Relaxed surfaces of PtTe3 (P-3m1)

Miller indices refer to the conventional cell with roughly a = 8.2 Å, c = 5.4 Å. A slab's termination, or an adsorbate's site, needn't be the most stable one. Unless it was free, the lattice is the bulk crystal's, which may come from another functional.

A (0001) slab (6 Pt and 18 Te atoms), relaxed in r2SCAN+rVV10:
24
Lattice="8.2302 0 0 -4.1151 7.1276 0 0 0 22.6635" pbc="T T F"
Te 2.33 1.345 7.105
Te 5.9 1.345 7.105
Te 4.115 4.437 7.105
Te 0 4.752 7.269
Te 0 0 8.475
Pt -2.043 3.572 8.642
Pt 2.043 3.572 8.642
Pt 0 7.111 8.642
Te 4.115 2.376 10.021
Te 0 2.55 10.099
Te -1.907 5.853 10.099
Te 1.907 5.853 10.099
Te 2.208 1.275 12.565
Te 6.022 1.275 12.565
Te 4.115 4.578 12.565
Te 0 4.752 12.642
Pt 4.115 0.017 14.021
Pt 2.072 3.555 14.021
Pt 6.158 3.555 14.021
Te 0 0 14.188
Te 4.115 2.376 15.394
Te 0 2.69 15.558
Te -1.785 5.782 15.558
Te 1.785 5.782 15.558
